Relaxed structures: Cs2CaMnF6

One point defect at a time was put into Cs2CaMnF6: F vacancy; Cs vacancy; Ca-on-Cs antisite. The perfect cell has 30 atoms. Its lattice was held, and the atoms relaxed.

Cs2CaMnF6 (Fm-3m), spin-polarized, relaxed in r2SCAN:
{"group": "Fm-3m", "cell": {"a": 8.832}, "sites": [["Ca", "4a", 0, 0, 0], ["Cs", "8c", 0.25, 0.25, 0.25], ["F", "24e", 0, 0, 0.2572], ["Mn", "4b", 0, 0, 0.5]]}

A neutral F vacancy in Cs2CaMnF6 (Fm-3m), 30-atom cell, spin-polarized, relaxed in r2SCAN:
29
Lattice="0 4.4162 -4.4162 0 4.4162 4.4162 13.2485 4.4162 0" pbc="T T T"
F 4.413 4.416 -2.281
F 8.844 8.832 -2.275
F 0.003 4.416 -2.151
Cs 2.218 6.624 -2.208
Cs 6.621 6.624 -2.208
Cs 11.033 6.624 -2.208
F 4.413 2.135 0
F 0.003 2.265 0
Mn 0.002 4.416 0
F 2.142 4.416 0
Ca 4.416 4.416 0
F 6.684 4.416 0
Mn 8.827 4.416 0
F 10.98 4.416 0
Ca 13.223 4.416 0
F 0.003 6.567 0
F 8.844 6.557 0
F 4.413 6.697 0
Mn 4.366 8.832 0
F 6.59 8.832 0
Ca 8.832 8.832 0
F 11.115 8.832 0
F 8.844 11.108 0
F 0.003 4.416 2.151
Cs 2.218 6.624 2.208
Cs 6.621 6.624 2.208
Cs 11.033 6.624 2.208
F 4.413 4.416 2.281
F 8.844 8.832 2.275

A neutral F vacancy in Cs2CaMnF6 (Fm-3m), 30-atom cell, spin-polarized, relaxed in PBEsol:
29
Lattice="0 4.3914 -4.3914 0 4.3914 4.3914 13.1741 4.3914 0" pbc="T T T"
F 4.381 4.391 -2.27
F 8.797 8.783 -2.262
Cs 2.207 6.587 -2.196
Cs 6.583 6.587 -2.196
Cs 10.97 6.587 -2.196
F 0.006 4.391 -2.142
F 4.381 2.122 0
F 0.006 2.249 0
Mn 0.005 4.391 0
F 2.129 4.391 0
Ca 4.386 4.391 0
F 6.641 4.391 0
Mn 8.774 4.391 0
F 10.917 4.391 0
Ca 13.137 4.391 0
F 0.006 6.534 0
F 8.797 6.52 0
F 4.381 6.661 0
Mn 4.345 8.783 0
F 6.568 8.783 0
Ca 8.787 8.783 0
F 11.058 8.783 0
F 8.797 11.045 0
F 0.006 4.391 2.142
Cs 2.207 6.587 2.196
Cs 6.583 6.587 2.196
Cs 10.97 6.587 2.196
F 4.381 4.391 2.27
F 8.797 8.783 2.262

A neutral F vacancy in Cs2CaMnF6 (Fm-3m), 30-atom cell, spin-polarized, relaxed in HSE06 (doubtful: the run may have ended in a false, metastable or unconverged electronic or spin state):
29
Lattice="0 4.4447 -4.4447 0 4.4447 4.4447 13.334 4.4447 0" pbc="T T T"
F 4.451 4.445 -2.293
F 8.899 8.889 -2.288
Cs 2.23 6.667 -2.222
Cs 6.668 6.667 -2.222
Cs 11.101 6.667 -2.222
F 13.33 8.889 -2.167
F 4.451 2.152 0
Mn 0.001 4.445 0
F 2.157 4.445 0
Ca 4.444 4.445 0
F 6.724 4.445 0
Mn 8.879 4.445 0
F 11.043 4.445 0
Ca 13.293 4.445 0
F 8.899 6.602 0
F 4.451 6.738 0
F 13.33 6.722 0
Mn 4.423 8.889 0
F 6.64 8.889 0
Ca 8.892 8.889 0
F 11.184 8.889 0
F 13.33 11.056 0
F 8.899 11.177 0
Cs 2.23 6.667 2.222
Cs 6.668 6.667 2.222
Cs 11.101 6.667 2.222
F 13.33 8.889 2.167
F 4.451 4.445 2.293
F 8.899 8.889 2.288

A neutral Cs vacancy in Cs2CaMnF6 (Fm-3m), 30-atom cell, spin-polarized, relaxed in r2SCAN:
{"group": "I-4m2", "cell": {"a": 6.245, "c": 26.497}, "sites": [["Ca", "2a", 0, 0, 0], ["Ca", "4e", 0, 0, 0.329], ["Cs", "2d", 0, 0.5, 0.75], ["Cs", "4f", 0, 0.5, 0.0865], ["Cs", "4f", 0, 0.5, 0.5837], ["F", "4e", 0, 0, 0.0906], ["F", "4e", 0, 0, 0.2416], ["F", "4e", 0, 0, 0.4193], ["F", "8g", 0.2436, 0.2436, 0.5], ["F", "16j", 0.2331, 0.244, 0.8348], ["Mn", "2b", 0, 0, 0.5], ["Mn", "4e", 0, 0, 0.1677]]}

A neutral Cs vacancy in Cs2CaMnF6 (Fm-3m), 30-atom cell, spin-polarized, relaxed in PBEsol:
{"group": "I-4m2", "cell": {"a": 6.21, "c": 26.348}, "sites": [["Ca", "2a", 0, 0, 0], ["Ca", "4e", 0, 0, 0.3292], ["Cs", "2d", 0, 0.5, 0.75], ["Cs", "4f", 0, 0.5, 0.087], ["Cs", "4f", 0, 0.5, 0.584], ["F", "4e", 0, 0, 0.09], ["F", "4e", 0, 0, 0.2417], ["F", "4e", 0, 0, 0.4196], ["F", "8g", 0.2423, 0.2423, 0.5], ["F", "16j", 0.2334, 0.2452, 0.8351], ["Mn", "2b", 0, 0, 0.5], ["Mn", "4e", 0, 0, 0.1676]]}

A neutral Ca-on-Cs antisite in Cs2CaMnF6 (Fm-3m), 30-atom cell, spin-polarized, relaxed in r2SCAN:
30
Lattice="0 4.4162 -4.4162 0 4.4162 4.4162 13.2485 4.4162 0" pbc="T T T"
F 4.542 4.397 -2.252
F 8.881 8.853 -2.254
Cs 11.017 6.618 -2.17
Cs 6.585 6.697 -2.185
F 13.178 8.737 -2.093
F 2.175 7.901 -0.616
Ca 4.462 4.553 -0.052
Mn 8.883 4.444 0.025
F 11.081 4.477 -0.012
F 8.823 6.579 0.033
Ca 0.159 8.775 0.048
Ca 8.776 8.861 0.028
Mn 13.202 8.869 -0.017
F 6.54 8.965 -0.028
F 8.891 11.14 0.032
F 2.158 4.369 0.091
F 6.71 4.43 0.051
F 4.495 6.747 0.1
F 11.093 8.771 0.06
Mn 4.035 8.878 0.117
F 13.106 10.935 0.105
F 0.324 2.273 0.227
F 4.138 2.263 0.176
Ca 2.243 2.773 1.7
F 0.205 4.286 2.127
F 4.112 4.309 2.204
Cs 11.058 6.626 2.235
Cs 2.212 6.694 2.171
Cs 6.619 6.654 2.241
F 8.832 8.853 2.307

A neutral Ca-on-Cs antisite in Cs2CaMnF6 (Fm-3m), 30-atom cell, spin-polarized, relaxed in PBEsol:
30
Lattice="0 4.3914 -4.3914 0 4.3914 4.3914 13.1741 4.3914 0" pbc="T T T"
F 4.501 4.387 -2.24
Cs 10.946 6.585 -2.164
Cs 6.541 6.67 -2.164
F 8.854 8.807 -2.248
F 13.12 8.673 -2.084
F 2.149 7.864 -0.594
Ca 4.431 4.526 -0.053
Mn 8.836 4.422 0.021
F 11.03 4.471 -0.023
F 8.776 6.544 0.029
Ca 0.141 8.72 0.045
Ca 8.748 8.818 0.025
Mn 13.133 8.819 -0.022
F 6.57 8.939 -0.033
F 8.875 11.086 0.028
F 2.139 4.353 0.074
F 6.665 4.392 0.054
F 4.462 6.703 0.121
F 11.052 8.701 0.059
Mn 3.938 8.835 0.149
F 13.013 10.872 0.106
F 0.371 2.233 0.249
F 4.052 2.224 0.182
Ca 2.227 2.774 1.691
F 0.211 4.26 2.115
F 4.05 4.26 2.161
Cs 6.593 6.625 2.218
Cs 10.998 6.589 2.217
Cs 2.201 6.652 2.159
F 8.797 8.805 2.294
